Relaxed point defects in HfSO (P4/nmm)

Each is one defect in a periodic cell, named by the atoms that it adds and removes. Nearby atoms may have rearranged, and its site needn't be the most stable one. Unless it was free, the lattice is the bulk crystal's, which may come from another functional.

One Hf vacancy (Hf19O20S20), relaxed in r2SCAN:
59
Lattice="3.5682 7.1365 -6.3551 3.5682 7.1365 6.3551 7.1365 -3.5682 6.3551" pbc="T T T"
S 5.068 8.145 -4.315
S 4.431 4.457 -2.311
S 4.518 8.084 -2.302
Hf 6.29 6.269 -1.216
Hf 2.637 2.65 -1.147
Hf 6.247 9.835 -1.099
O 9.685 4.448 -0.157
O 6.291 4.476 -0.017
O 4.482 6.271 -0.032
O 8.024 6.289 -0.007
O 6.244 8.043 0.04
O 8.026 9.858 0.015
O 6.206 11.594 0.019
O 4.437 2.707 0.137
O 2.698 4.426 0.157
Hf 4.525 0.849 1.18
Hf 8.136 4.444 1.208
Hf 4.555 4.552 1.193
Hf 7.997 11.647 1.22
Hf 4.453 8.046 1.294
Hf 8.02 8.05 1.304
S 9.767 2.611 2.33
S 6.279 2.675 2.327
S 9.76 6.281 2.324
S 9.803 9.829 2.347
S 2.606 -0.786 2.402
S 6.245 6.255 2.383
S 6.226 9.815 2.379
S 4.351 1.013 3.942
S 4.312 4.281 3.862
S 11.703 7.892 3.899
S 11.462 11.686 3.893
S 7.997 0.894 4.006
S 8.043 4.45 3.981
S 4.471 8.037 4.02
S 8.051 8.073 4.012
Hf 6.215 2.689 5.044
Hf 9.795 6.269 5.042
Hf 9.783 2.619 5.061
Hf 9.811 9.836 5.087
Hf 13.419 9.826 5.132
Hf 6.271 -0.92 5.17
Hf 6.23 6.272 5.159
O 4.472 6.073 6.199
O 8.025 -0.773 6.324
O 6.181 0.936 6.323
O 8.032 2.644 6.313
O 9.845 4.429 6.283
O 6.285 4.452 6.35
O 6.373 8.003 6.334
O 9.805 8.033 6.302
O 11.579 9.774 6.281
O 8.066 6.207 6.359
O 11.561 6.239 6.355
Hf 7.927 0.892 7.522
Hf 8.089 4.404 7.511
Hf 11.585 8.039 7.646
S 9.815 2.728 8.709
S 9.807 6.25 8.715
